Relaxed structures from a DFT study of the perfect 60° dislocation in AlSb (F-43m)

They can include metastable forms and reference structures, such as a clean host or a free molecule. Learned potentials proposed many of the starting structures, and made any amorphous part.

A clean dipole's atoms and cell (144 Al and 144 Sb atoms), relaxed in r2SCAN:
288
Lattice="20.5749 -21.4949 -0.9377 24.7227 21.4949 0.71 0 0 8.7394" pbc="T T T"
Sb 19.559 -0.474 -0.098
Sb 27.091 -0.489 -0.054
Al 29.523 0.515 -0.106
Al 14.518 0.373 0.042
Al 19.97 -3.133 0.141
Sb 17.509 -4.059 0.213
Sb 25.077 -4.058 0.168
Al 27.592 -3.142 0.188
Sb 22.467 -18.386 0.259
Al 17.541 -17.469 0.315
Al 25.064 -17.492 0.266
Sb 25.245 -14.802 0.315
Al 20.222 -13.885 0.336
Al 27.817 -13.934 0.332
Sb 27.873 -11.219 0.343
Al 22.783 -10.317 0.324
Sb 22.722 -7.633 0.283
Al 17.69 -6.722 0.315
Al 25.24 -6.744 0.277
Sb 17.708 -14.793 0.383
Sb 20.265 -11.206 0.351
Al 15.296 -10.294 0.416
Al 30.421 -10.302 0.434
Sb 15.218 -7.648 0.401
Sb 30.43 -7.559 0.37
Sb 33.02 -3.764 0.377
Sb 12.802 -11.166 0.525
Al 32.969 -6.543 0.459
Al 12.626 -3.284 0.521
Al 10.262 -6.876 0.608
Sb 10.21 -4.262 0.647
Al 10.03 0.411 0.557
Al 35.745 -2.998 0.707
Sb 7.755 -7.685 0.753
Al 5.455 -3.279 0.93
Sb 43.963 -0.483 0.896
Al 39.061 0.486 0.938
Sb 36.438 -0.369 0.991
Sb 12.361 -0.704 1.137
Al 1.237 0.476 1.119
Sb 39.745 3.109 1.074
Sb 9.875 3.052 1.163
Al 35.058 4.316 1.237
Al 37.55 7.698 1.188
Sb 6.029 -0.697 1.293
Sb 32.622 3.358 1.341
Sb 35.037 6.923 1.304
Al 32.499 11.186 1.396
Al 12.493 3.88 1.524
Sb 12.413 6.605 1.482
Al 30.059 7.676 1.484
Sb 14.918 10.304 1.507
Sb 30.002 10.315 1.502
Sb 27.607 6.708 1.619
Al 14.942 7.577 1.577
Sb 22.523 10.264 1.634
Al 17.465 11.192 1.599
Al 25.032 11.16 1.608
Sb 25.054 13.829 1.638
Sb 17.515 13.896 1.602
Al 27.56 14.724 1.588
Al 27.764 4.046 1.693
Sb 20.084 6.698 1.673
Al 22.595 7.588 1.672
Al 20.077 14.763 1.652
Sb 20.274 17.448 1.717
Sb 27.671 17.381 1.681
Al 22.85 18.361 1.727
Sb 17.765 3.1 1.756
Sb 25.322 3.088 1.795
Al 20.269 4.019 1.783
Sb 23.306 -0.489 2.109
Sb 30.862 -0.405 2.127
Al 25.776 0.44 2.085
Al 18.364 0.467 2.097
Sb 15.954 -0.503 2.19
Sb 21.251 -4.048 2.348
Al 23.745 -3.15 2.322
Sb 28.982 -4 2.412
Al 16.276 -3.164 2.408
Sb 18.719 -18.405 2.486
Al 21.268 -17.476 2.463
Sb 21.454 -14.795 2.513
Al 23.998 -13.909 2.509
Sb 24.052 -11.217 2.511
Al 19.02 -10.286 2.535
Al 26.588 -10.325 2.522
Sb 18.94 -7.617 2.507
Sb 26.553 -7.624 2.476
Al 21.437 -6.724 2.456
Al 29.084 -6.703 2.53
Al 31.529 -3.032 2.495
Al 33.033 1.011 2.452
Al 16.515 -13.836 2.572
Sb 31.685 -11.256 2.645
Sb 16.52 -11.175 2.606
Al 14.007 -6.854 2.636
Sb 13.899 -4.237 2.62
Sb 8.666 -0.671 2.551
Al 11.551 -10.34 2.734
Sb 34.242 -7.515 2.675
Sb 11.515 -7.718 2.765
Al 36.825 -6.675 2.843
Al 8.993 -3.337 2.811
Sb 36.991 -3.969 2.898
Al 39.63 -3.116 2.97
Sb 6.556 -4.253 3.083
Sb 40.227 -0.474 3.109
Al 42.827 0.454 3.111
Al 35.442 0.8 3.215
Sb 2.327 -0.472 3.321
Al 8.426 3.87 3.344
Al 38.667 4.14 3.272
Al 4.874 0.449 3.383
Sb 5.739 3.046 3.362
Sb 36.174 3.346 3.395
Sb 8.508 6.6 3.443
Sb 38.74 6.786 3.358
Al 33.795 7.743 3.507
Al 31.369 4.213 3.551
Al 11.083 7.49 3.635
Sb 33.75 10.363 3.565
Sb 31.318 6.841 3.652
Al 13.632 11.228 3.672
Al 28.754 11.167 3.706
Al 31.256 14.624 3.684
Sb 13.885 2.984 3.78
Sb 16.257 6.681 3.788
Al 18.788 7.588 3.846
Al 26.348 7.594 3.808
Sb 18.738 10.282 3.794
Sb 26.268 10.256 3.787
Al 21.27 11.169 3.82
Sb 28.748 13.809 3.761
Sb 21.318 13.853 3.836
Al 23.849 14.756 3.835
Sb 29.011 3.134 3.883
Al 16.399 3.981 3.901
Sb 23.863 6.683 3.863
Sb 24.031 17.434 3.909
Al 26.564 18.368 3.887
Sb 12.013 -0.676 4.018
Sb 21.575 3.099 3.994
Al 24.054 4.012 3.964
Al 14.445 0.332 4.236
Sb 19.574 -0.473 4.339
Sb 27.089 -0.489 4.307
Al 22.038 0.447 4.283
Al 29.522 0.515 4.259
Sb 25.074 -4.056 4.53
Al 19.98 -3.135 4.528
Sb 22.489 -18.395 4.642
Al 25.103 -17.526 4.643
Sb 22.72 -7.628 4.645
Al 25.238 -6.74 4.643
Sb 17.517 -4.054 4.615
Al 27.59 -3.142 4.555
Al 17.535 -17.466 4.675
Sb 17.705 -14.791 4.74
Sb 25.256 -14.826 4.691
Al 27.828 -13.954 4.699
Al 20.218 -13.881 4.698
Sb 20.263 -11.203 4.713
Sb 27.877 -11.232 4.713
Al 22.78 -10.311 4.688
Sb 30.429 -7.556 4.741
Al 17.693 -6.719 4.702
Sb 33.02 -3.763 4.747
Al 12.586 -3.203 4.693
Al 15.3 -10.296 4.82
Al 30.419 -10.296 4.804
Sb 15.225 -7.651 4.843
Al 32.969 -6.54 4.829
Sb 12.805 -11.17 4.906
Al 10.246 -6.855 4.941
Sb 10.187 -4.237 4.972
Sb 7.757 -7.7 5.14
Al 35.745 -2.997 5.075
Al 8.652 0.316 5.116
Al 5.527 -3.163 5.281
Sb 43.984 -0.487 5.302
Al 39.054 0.488 5.295
Sb 36.434 -0.369 5.357
Sb 39.741 3.11 5.438
Sb 6.076 -0.527 5.504
Sb 9.649 2.91 5.528
Al 1.274 0.462 5.561
Al 35.059 4.317 5.606
Al 37.551 7.695 5.565
Sb 32.623 3.356 5.71
Sb 35.036 6.925 5.671
Al 32.501 11.175 5.778
Al 12.388 3.73 5.873
Sb 12.362 6.505 5.85
Al 14.904 7.524 5.946
Al 30.059 7.674 5.856
Sb 14.9 10.267 5.878
Sb 30.002 10.311 5.876
Sb 20.088 6.692 6.044
Sb 27.607 6.708 5.99
Al 22.598 7.589 6.043
Sb 22.531 10.268 6.005
Al 17.45 11.174 5.968
Al 25.04 11.172 5.979
Sb 25.073 13.846 6.009
Sb 17.506 13.883 5.972
Al 20.069 14.757 6.022
Al 27.579 14.764 5.962
Sb 27.734 17.433 6.049
Sb 17.764 3.099 6.122
Al 27.764 4.047 6.063
Sb 20.269 17.443 6.09
Al 22.843 18.36 6.106
Sb 25.323 3.089 6.165
Al 20.273 4.009 6.155
Sb 15.707 -0.505 6.534
Sb 23.345 -0.492 6.483
Sb 30.857 -0.404 6.497
Al 18.186 0.442 6.453
Al 25.803 0.445 6.458
Sb 21.269 -4.055 6.723
Al 23.76 -3.154 6.695
Al 21.258 -17.463 6.822
Sb 26.55 -7.623 6.842
Al 21.45 -6.73 6.829
Sb 28.979 -4 6.782
Al 16.22 -3.144 6.775
Al 33.033 1.008 6.823
Sb 18.708 -18.395 6.851
Sb 21.449 -14.785 6.877
Al 16.523 -13.863 6.944
Al 23.994 -13.901 6.868
Sb 24.048 -11.211 6.875
Al 19.028 -10.297 6.907
Al 26.587 -10.325 6.886
Sb 18.956 -7.628 6.878
Al 29.082 -6.703 6.901
Al 31.527 -3.031 6.865
Sb 10.143 -0.791 6.945
Sb 31.689 -11.252 7.009
Sb 16.538 -11.21 6.978
Sb 34.243 -7.513 7.043
Al 13.94 -6.706 7
Sb 13.764 -4.042 6.952
Al 11.552 -10.311 7.099
Sb 11.489 -7.68 7.122
Al 36.825 -6.674 7.212
Al 9.161 -3.222 7.217
Al 6.572 -6.75 7.334
Sb 36.988 -3.968 7.267
Al 39.624 -3.116 7.34
Sb 6.661 -4.102 7.443
Sb 40.2 -0.471 7.473
Al 42.785 0.466 7.471
Al 35.444 0.797 7.587
Al 38.668 4.131 7.644
Sb 2.502 -0.483 7.728
Al 8.45 3.899 7.74
Sb 38.743 6.775 7.73
Al 5.139 0.435 7.766
Sb 5.781 3.067 7.785
Sb 36.173 3.344 7.765
Sb 8.513 6.619 7.836
Al 31.37 4.212 7.92
Al 33.8 7.737 7.878
Sb 33.76 10.356 7.939
Sb 31.321 6.84 8.022
Al 11.09 7.497 7.998
Al 13.635 11.233 8.037
Al 28.773 11.202 8.073
Sb 28.792 13.857 8.126
Sb 13.862 2.965 8.155
Sb 16.249 6.667 8.157
Sb 23.87 6.69 8.233
Al 18.782 7.58 8.21
Al 26.355 7.608 8.177
Sb 18.734 10.277 8.162
Sb 26.285 10.275 8.156
Al 21.267 11.166 8.187
Sb 21.318 13.852 8.203
Al 23.85 14.757 8.201
Al 26.584 18.379 8.249
Sb 29.011 3.133 8.252
Al 16.391 3.962 8.258
Al 24.057 4.017 8.334
Sb 24.046 17.436 8.273
Sb 21.577 3.102 8.366
Al 22.028 0.444 8.615

A clean dipole's atoms and cell (144 Al and 144 Sb atoms), relaxed in r2SCAN:
288
Lattice="20.6038 -21.4899 -0.9819 24.6769 21.4899 0.5194 0 0 8.7394" pbc="T T T"
Sb 27.048 -0.474 -0.253
Sb 25.066 -4.035 0.001
Al 19.974 -3.121 -0.01
Al 27.58 -3.123 0.011
Al 25.241 -6.717 0.142
Sb 17.532 -4.074 0.077
Sb 22.465 -18.362 0.222
Al 25.049 -17.45 0.217
Sb 25.238 -14.764 0.247
Sb 27.873 -11.19 0.237
Al 22.784 -10.289 0.232
Sb 22.727 -7.608 0.166
Sb 30.433 -7.542 0.209
Al 17.714 -6.732 0.234
Sb 33.015 -3.749 0.192
Al 17.539 -17.468 0.285
Al 20.222 -13.873 0.281
Al 27.809 -13.902 0.261
Sb 20.274 -11.198 0.282
Al 30.424 -10.283 0.281
Al 32.972 -6.529 0.28
Sb 17.714 -14.795 0.351
Al 15.317 -10.314 0.417
Sb 15.254 -7.672 0.431
Al 12.681 -3.255 0.466
Al 35.746 -2.994 0.51
Sb 12.176 -0.654 0.499
Sb 12.828 -11.196 0.555
Al 10.307 -6.924 0.674
Sb 43.975 -0.476 0.689
Al 39.041 0.476 0.724
Sb 7.78 -7.664 0.792
Sb 10.307 -4.322 0.807
Sb 36.417 -0.364 0.785
Sb 39.703 3.098 0.871
Al 5.605 -3.092 0.953
Al 35.014 4.321 1.045
Al 37.516 7.669 1.006
Al 1.27 0.485 1.143
Sb 34.993 6.929 1.118
Sb 6.186 -0.46 1.173
Al 8.813 0.375 1.152
Sb 9.619 2.988 1.226
Sb 32.576 3.368 1.159
Al 32.464 11.2 1.23
Sb 12.324 6.521 1.348
Al 30.016 7.693 1.308
Sb 29.968 10.333 1.333
Al 12.353 3.75 1.365
Sb 27.564 6.725 1.445
Al 14.861 7.534 1.43
Sb 14.87 10.276 1.37
Al 17.421 11.178 1.448
Al 25.012 11.191 1.442
Al 27.576 14.8 1.426
Al 27.716 4.062 1.511
Sb 20.037 6.695 1.512
Al 22.551 7.597 1.505
Sb 22.501 10.278 1.473
Sb 17.488 13.887 1.452
Sb 25.068 13.868 1.474
Al 20.055 14.758 1.494
Sb 27.761 17.471 1.514
Sb 17.688 3.093 1.574
Sb 25.273 3.104 1.615
Al 20.202 4.011 1.608
Sb 20.263 17.442 1.558
Al 22.843 18.362 1.564
Sb 15.734 -0.574 1.675
Al 18.171 0.433 1.814
Sb 23.272 -0.478 1.897
Sb 30.821 -0.394 1.938
Al 25.74 0.456 1.889
Sb 21.258 -4.038 2.196
Sb 28.972 -3.983 2.238
Al 16.261 -3.171 2.244
Al 23.742 -3.131 2.157
Sb 26.553 -7.596 2.342
Al 21.451 -6.711 2.344
Al 31.519 -3.016 2.31
Al 32.997 1.017 2.258
Al 21.254 -17.449 2.415
Al 23.986 -13.865 2.433
Sb 24.05 -11.179 2.419
Al 26.587 -10.293 2.413
Sb 18.967 -7.628 2.419
Al 29.086 -6.685 2.371
Sb 18.715 -18.394 2.457
Sb 21.452 -14.772 2.458
Sb 31.686 -11.246 2.483
Al 19.036 -10.294 2.472
Sb 34.246 -7.505 2.494
Al 16.527 -13.859 2.55
Sb 16.547 -11.205 2.587
Al 14.009 -6.808 2.634
Al 36.831 -6.67 2.649
Sb 13.879 -4.175 2.631
Sb 36.995 -3.964 2.701
Al 11.576 -10.364 2.762
Sb 11.549 -7.746 2.833
Al 39.639 -3.12 2.766
Sb 40.205 -0.476 2.897
Al 42.796 0.457 2.883
Al 6.591 -6.752 3
Al 9.194 -3.363 3.031
Al 35.413 0.797 3.011
Sb 6.678 -4.105 3.114
Al 38.627 4.119 3.075
Sb 36.128 3.347 3.202
Sb 38.707 6.759 3.17
Sb 9.769 -0.778 3.349
Sb 2.446 -0.447 3.322
Al 33.753 7.748 3.325
Al 5.026 0.488 3.356
Sb 5.684 3.121 3.381
Al 8.338 3.938 3.407
Al 31.324 4.225 3.369
Sb 8.463 6.649 3.434
Sb 33.717 10.369 3.394
Sb 31.274 6.854 3.474
Al 11.049 7.494 3.513
Al 13.602 11.233 3.535
Al 28.737 11.217 3.535
Sb 13.786 2.956 3.586
Sb 16.197 6.665 3.637
Al 26.31 7.62 3.634
Sb 18.702 10.278 3.641
Sb 26.251 10.288 3.619
Sb 28.765 13.871 3.594
Sb 28.965 3.147 3.699
Al 16.313 3.96 3.718
Sb 23.824 6.699 3.694
Al 18.732 7.581 3.684
Al 21.238 11.172 3.658
Sb 21.305 13.857 3.676
Al 23.839 14.769 3.668
Sb 24.049 17.446 3.739
Al 26.588 18.396 3.714
Al 14.345 0.283 3.758
Sb 21.518 3.11 3.817
Al 24.002 4.025 3.786
Sb 19.494 -0.476 4.043
Al 21.965 0.452 4.043
Sb 27.048 -0.474 4.117
Al 29.482 0.529 4.071
Sb 17.532 -4.074 4.447
Sb 25.066 -4.035 4.37
Al 19.974 -3.121 4.36
Al 27.58 -3.123 4.381
Sb 22.727 -7.608 4.536
Al 25.241 -6.717 4.512
Sb 22.465 -18.362 4.592
Al 25.049 -17.45 4.587
Sb 25.238 -14.764 4.617
Al 27.809 -13.902 4.631
Sb 27.873 -11.19 4.607
Al 22.784 -10.289 4.602
Sb 30.433 -7.542 4.579
Al 17.714 -6.732 4.603
Sb 33.015 -3.749 4.561
Al 17.539 -17.468 4.655
Sb 17.714 -14.795 4.721
Al 20.222 -13.873 4.65
Sb 20.274 -11.198 4.652
Al 30.424 -10.283 4.65
Al 32.972 -6.529 4.65
Al 15.317 -10.314 4.787
Sb 15.254 -7.672 4.8
Al 12.68 -3.255 4.836
Sb 12.828 -11.196 4.925
Al 35.745 -2.994 4.879
Sb 12.176 -0.654 4.869
Al 10.307 -6.924 5.044
Sb 43.975 -0.477 5.059
Al 39.041 0.476 5.094
Sb 7.78 -7.664 5.162
Sb 10.307 -4.322 5.177
Sb 36.417 -0.364 5.154
Sb 39.703 3.098 5.241
Al 5.605 -3.092 5.323
Al 35.014 4.321 5.415
Al 37.517 7.669 5.375
Sb 6.186 -0.46 5.543
Al 8.813 0.375 5.521
Al 1.27 0.485 5.512
Sb 32.576 3.369 5.528
Sb 34.993 6.929 5.487
Sb 9.619 2.988 5.595
Al 32.464 11.2 5.6
Al 12.353 3.749 5.735
Sb 12.324 6.521 5.717
Al 30.016 7.693 5.678
Sb 14.87 10.276 5.74
Sb 29.968 10.333 5.703
Sb 27.564 6.724 5.815
Al 14.861 7.534 5.8
Sb 22.501 10.278 5.842
Al 17.421 11.178 5.818
Al 25.012 11.191 5.811
Sb 17.488 13.887 5.821
Sb 25.068 13.868 5.843
Al 27.576 14.8 5.796
Sb 17.688 3.093 5.944
Al 27.716 4.062 5.88
Sb 20.037 6.695 5.881
Al 22.551 7.597 5.875
Al 20.055 14.758 5.864
Sb 20.263 17.442 5.928
Sb 27.761 17.471 5.884
Al 22.843 18.362 5.934
Sb 15.734 -0.574 6.045
Sb 25.273 3.104 5.985
Al 20.202 4.011 5.978
Al 18.171 0.433 6.184
Sb 23.272 -0.478 6.267
Sb 30.821 -0.393 6.308
Al 25.74 0.456 6.259
Al 23.742 -3.131 6.527
Sb 21.258 -4.038 6.566
Sb 28.972 -3.983 6.608
Al 16.261 -3.171 6.614
Al 32.997 1.017 6.627
Sb 26.553 -7.596 6.712
Al 21.451 -6.711 6.713
Al 29.086 -6.685 6.741
Al 31.519 -3.016 6.68
Sb 18.715 -18.394 6.827
Al 21.254 -17.449 6.785
Sb 21.452 -14.772 6.828
Al 23.986 -13.865 6.803
Sb 24.05 -11.179 6.789
Al 19.036 -10.294 6.842
Al 26.587 -10.293 6.782
Sb 18.967 -7.628 6.788
Al 16.527 -13.859 6.92
Sb 31.686 -11.246 6.853
Sb 34.246 -7.505 6.863
Sb 16.547 -11.205 6.957
Al 14.009 -6.808 7.003
Al 36.831 -6.67 7.019
Sb 13.879 -4.175 7.001
Al 11.576 -10.364 7.132
Sb 36.995 -3.964 7.07
Al 39.639 -3.12 7.135
Sb 11.549 -7.746 7.203
Sb 40.205 -0.476 7.267
Al 42.796 0.457 7.253
Al 6.591 -6.752 7.37
Al 9.194 -3.363 7.401
Al 35.413 0.797 7.381
Al 38.627 4.119 7.445
Sb 6.678 -4.105 7.484
Sb 38.707 6.759 7.539
Sb 36.128 3.347 7.572
Sb 9.769 -0.778 7.719
Sb 2.446 -0.447 7.692
Al 5.026 0.488 7.726
Al 31.324 4.226 7.738
Al 33.753 7.748 7.694
Sb 5.684 3.121 7.751
Al 8.338 3.938 7.777
Sb 8.463 6.649 7.803
Sb 31.274 6.854 7.844
Sb 33.717 10.369 7.763
Al 11.049 7.494 7.883
Al 13.602 11.233 7.905
Al 28.737 11.217 7.904
Sb 13.786 2.956 7.956
Sb 16.197 6.665 8.007
Al 26.31 7.62 8.004
Sb 18.702 10.278 8.01
Sb 26.251 10.288 7.988
Al 21.238 11.172 8.028
Sb 21.305 13.857 8.045
Sb 28.765 13.871 7.964
Al 23.839 14.769 8.038
Al 14.345 0.283 8.127
Sb 28.965 3.148 8.069
Al 16.313 3.96 8.088
Sb 23.824 6.699 8.064
Al 18.732 7.581 8.054
Sb 24.049 17.446 8.109
Al 26.588 18.396 8.084
Sb 21.518 3.11 8.186
Al 24.002 4.025 8.156
Sb 19.494 -0.476 8.413
Al 21.965 0.452 8.412
Al 29.482 0.529 8.441

A clean dipole's atoms and cell (144 Al and 144 Sb atoms), relaxed in r2SCAN:
288
Lattice="18.9361 -21.409 -2.1741 26.4628 21.409 2.2019 0 0 8.7394" pbc="T T T"
Sb 15.777 -16.502 0.009
Sb 23.343 -16.501 0.012
Al 18.299 -15.609 0.01
Al 25.865 -15.609 0.014
Sb 18.296 -12.933 0.01
Sb 25.862 -12.933 0.014
Al 13.251 -12.041 0.008
Al 20.818 -12.041 0.012
Al 28.384 -12.041 0.016
Sb 13.248 -9.365 0.007
Sb 20.814 -9.365 0.012
Sb 28.381 -9.365 0.016
Al 8.204 -8.473 0.004
Al 15.77 -8.472 0.009
Al 23.336 -8.473 0.014
Al 30.903 -8.473 0.018
Sb 8.2 -5.797 0.003
Sb 15.767 -5.796 0.008
Sb 23.333 -5.797 0.014
Sb 30.9 -5.797 0.019
Al 10.722 -4.905 0.005
Al 18.289 -4.904 0.011
Al 25.856 -4.905 0.016
Al 33.422 -4.905 0.021
Sb 3.152 -2.229 0
Sb 10.719 -2.229 0.004
Sb 18.285 -2.228 0.01
Sb 25.852 -2.229 0.016
Sb 33.419 -2.23 0.021
Sb 40.986 -2.23 0.025
Al 5.674 -1.337 0.002
Al 13.241 -1.336 0.006
Al 20.808 -1.337 0.013
Al 28.375 -1.337 0.018
Al 35.941 -1.337 0.022
Al 43.508 -1.337 0.026
Al 19.563 -19.177 2.195
Sb 19.56 -16.501 2.195
Al 14.516 -15.609 2.193
Al 22.082 -15.609 2.197
Sb 14.513 -12.933 2.193
Sb 22.079 -12.933 2.197
Al 17.034 -12.041 2.194
Al 24.601 -12.041 2.199
Sb 9.465 -9.365 2.189
Sb 17.031 -9.365 2.194
Sb 24.598 -9.365 2.199
Sb 32.164 -9.365 2.203
Al 11.987 -8.473 2.191
Al 19.553 -8.472 2.196
Al 27.12 -8.473 2.201
Al 34.686 -8.473 2.206
Sb 11.983 -5.797 2.191
Sb 19.55 -5.797 2.196
Sb 27.117 -5.797 2.201
Sb 34.684 -5.797 2.206
Al 6.939 -4.905 2.188
Al 14.505 -4.904 2.192
Al 22.072 -4.905 2.198
Al 29.639 -4.905 2.203
Al 37.206 -4.905 2.208
Sb 6.936 -2.229 2.187
Sb 14.502 -2.228 2.192
Sb 22.069 -2.229 2.198
Sb 29.636 -2.229 2.203
Sb 37.203 -2.229 2.208
Al 1.891 -1.337 2.185
Al 9.457 -1.336 2.189
Al 17.024 -1.336 2.194
Al 24.591 -1.337 2.2
Al 32.158 -1.337 2.205
Al 39.725 -1.337 2.209
Sb 1.888 1.339 2.185
Sb 9.454 1.339 2.189
Sb 17.021 1.34 2.194
Sb 24.588 1.339 2.2
Sb 32.155 1.339 2.205
Sb 39.721 1.339 2.209
Al 4.41 2.232 2.186
Al 11.976 2.232 2.19
Al 19.543 2.231 2.196
Al 27.11 2.231 2.202
Al 34.677 2.231 2.207
Al 42.243 2.231 2.211
Sb 11.973 4.908 2.19
Sb 19.54 4.907 2.196
Sb 27.107 4.907 2.202
Sb 34.674 4.907 2.206
Al 14.495 5.8 2.193
Al 22.062 5.799 2.199
Al 29.629 5.799 2.204
Al 37.196 5.799 2.208
Sb 14.492 8.476 2.193
Sb 22.059 8.475 2.198
Sb 29.626 8.475 2.203
Sb 37.192 8.475 2.208
Al 17.014 9.367 2.195
Al 24.581 9.367 2.2
Al 32.148 9.367 2.205
Sb 17.012 12.043 2.195
Sb 24.578 12.043 2.2
Sb 32.144 12.043 2.204
Al 19.534 12.935 2.197
Al 27.1 12.935 2.202
Sb 19.531 15.611 2.197
Sb 27.097 15.611 2.201
Al 22.053 16.504 2.199
Al 29.619 16.504 2.203
Sb 15.777 -16.502 4.379
Sb 23.343 -16.501 4.382
Al 18.299 -15.609 4.38
Al 25.865 -15.609 4.384
Sb 18.296 -12.933 4.38
Sb 25.862 -12.933 4.384
Al 13.251 -12.041 4.377
Al 20.818 -12.041 4.381
Al 28.384 -12.041 4.386
Sb 13.248 -9.365 4.377
Sb 20.814 -9.365 4.381
Sb 28.381 -9.365 4.386
Al 8.204 -8.473 4.374
Al 15.77 -8.472 4.378
Al 23.336 -8.473 4.383
Al 30.903 -8.473 4.388
Sb 8.2 -5.797 4.373
Sb 15.767 -5.796 4.378
Sb 23.333 -5.797 4.383
Sb 30.9 -5.797 4.388
Al 10.722 -4.905 4.375
Al 18.289 -4.904 4.38
Al 25.856 -4.905 4.385
Al 33.422 -4.905 4.391
Sb 3.152 -2.229 4.37
Sb 10.719 -2.229 4.374
Sb 18.285 -2.228 4.38
Sb 25.853 -2.229 4.385
Sb 33.419 -2.23 4.391
Sb 40.986 -2.23 4.395
Al 5.675 -1.337 4.372
Al 13.241 -1.336 4.376
Al 20.808 -1.337 4.382
Al 28.375 -1.337 4.388
Al 35.941 -1.337 4.392
Al 43.508 -1.337 4.396
Sb 5.671 1.339 4.371
Sb 13.237 1.34 4.375
Sb 20.804 1.339 4.382
Sb 28.372 1.339 4.387
Sb 35.938 1.339 4.392
Sb 43.504 1.339 4.396
Al 8.193 2.232 4.374
Al 15.759 2.232 4.378
Al 23.327 2.231 4.384
Al 30.894 2.231 4.389
Al 38.46 2.231 4.394
Sb 8.19 4.908 4.373
Sb 15.757 4.907 4.378
Sb 23.324 4.907 4.384
Sb 30.891 4.907 4.389
Sb 38.457 4.907 4.393
Al 10.712 5.8 4.375
Al 18.279 5.799 4.381
Al 25.846 5.799 4.386
Al 33.413 5.799 4.391
Sb 10.709 8.476 4.375
Sb 18.276 8.475 4.38
Sb 25.843 8.475 4.386
Sb 33.409 8.475 4.39
Al 13.231 9.368 4.377
Al 20.798 9.367 4.383
Al 28.365 9.367 4.388
Al 35.931 9.368 4.392
Sb 20.795 12.043 4.382
Sb 28.361 12.043 4.387
Al 23.317 12.935 4.385
Al 30.883 12.935 4.389
Sb 23.314 15.611 4.384
Sb 30.88 15.611 4.388
Al 25.836 16.503 4.386
Sb 25.832 19.179 4.386
Al 19.563 -19.177 6.565
Sb 19.56 -16.501 6.565
Al 14.516 -15.609 6.563
Al 22.082 -15.609 6.566
Sb 14.513 -12.933 6.563
Sb 22.079 -12.933 6.566
Al 17.034 -12.041 6.564
Al 24.601 -12.041 6.569
Sb 9.465 -9.365 6.559
Sb 17.031 -9.365 6.564
Sb 24.598 -9.365 6.568
Sb 32.164 -9.365 6.573
Al 11.987 -8.473 6.561
Al 19.553 -8.472 6.566
Al 27.12 -8.473 6.57
Al 34.686 -8.473 6.575
Sb 11.983 -5.797 6.56
Sb 19.55 -5.797 6.565
Sb 27.117 -5.797 6.571
Sb 34.684 -5.797 6.576
Al 6.939 -4.905 6.557
Al 14.505 -4.904 6.562
Al 22.072 -4.905 6.568
Al 29.639 -4.905 6.573
Al 37.206 -4.905 6.577
Sb 6.936 -2.229 6.557
Sb 14.502 -2.228 6.561
Sb 22.069 -2.229 6.568
Sb 29.636 -2.229 6.573
Sb 37.203 -2.229 6.577
Al 1.891 -1.337 6.555
Al 9.457 -1.337 6.559
Al 17.024 -1.336 6.564
Al 24.591 -1.337 6.57
Al 32.158 -1.337 6.575
Al 39.725 -1.337 6.579
Sb 1.888 1.339 6.555
Sb 9.454 1.339 6.559
Sb 17.021 1.34 6.564
Sb 24.588 1.339 6.569
Sb 32.155 1.339 6.575
Sb 39.721 1.339 6.579
Al 4.41 2.232 6.556
Al 11.976 2.232 6.56
Al 19.543 2.231 6.566
Al 27.11 2.231 6.572
Al 34.677 2.231 6.576
Al 42.243 2.231 6.58
Sb 11.973 4.908 6.56
Sb 19.54 4.907 6.566
Sb 27.107 4.907 6.572
Sb 34.674 4.907 6.576
Al 14.495 5.8 6.563
Al 22.062 5.799 6.568
Al 29.629 5.799 6.574
Al 37.196 5.799 6.578
Sb 14.492 8.475 6.562
Sb 22.059 8.475 6.568
Sb 29.626 8.475 6.573
Sb 37.192 8.475 6.577
Al 17.014 9.367 6.565
Al 24.581 9.367 6.57
Al 32.148 9.367 6.575
Sb 17.011 12.043 6.565
Sb 24.578 12.043 6.57
Sb 32.144 12.043 6.574
Al 19.534 12.935 6.567
Al 27.1 12.935 6.572
Sb 19.531 15.611 6.567
Sb 27.097 15.611 6.571
Al 22.053 16.504 6.569
Al 29.619 16.504 6.573
Sb 5.671 1.339 8.741
Sb 13.237 1.34 8.745
Al 8.193 2.232 8.743
Al 15.759 2.232 8.748
Sb 8.19 4.908 8.743
Sb 15.757 4.907 8.748
Al 10.712 5.8 8.745
Sb 10.709 8.476 8.745
Al 13.231 9.368 8.747
Sb 20.804 1.339 8.751
Sb 28.372 1.339 8.757
Sb 35.938 1.339 8.762
Sb 43.504 1.339 8.765
Al 23.327 2.231 8.754
Al 30.894 2.231 8.759
Al 38.46 2.231 8.764
Sb 23.324 4.907 8.754
Sb 30.891 4.907 8.759
Sb 38.457 4.907 8.763
Al 18.279 5.799 8.75
Al 25.846 5.799 8.756
Al 33.413 5.799 8.761
Sb 18.276 8.475 8.75
Sb 25.843 8.475 8.755
Sb 33.409 8.475 8.76
Al 20.798 9.367 8.752
Al 28.365 9.367 8.757
Al 35.931 9.368 8.762
Sb 20.795 12.043 8.752
Sb 28.361 12.043 8.757
Al 23.317 12.935 8.754
Al 30.883 12.935 8.758
Sb 23.314 15.611 8.754
Sb 30.88 15.611 8.758
Al 25.836 16.503 8.756
Sb 25.832 19.179 8.755
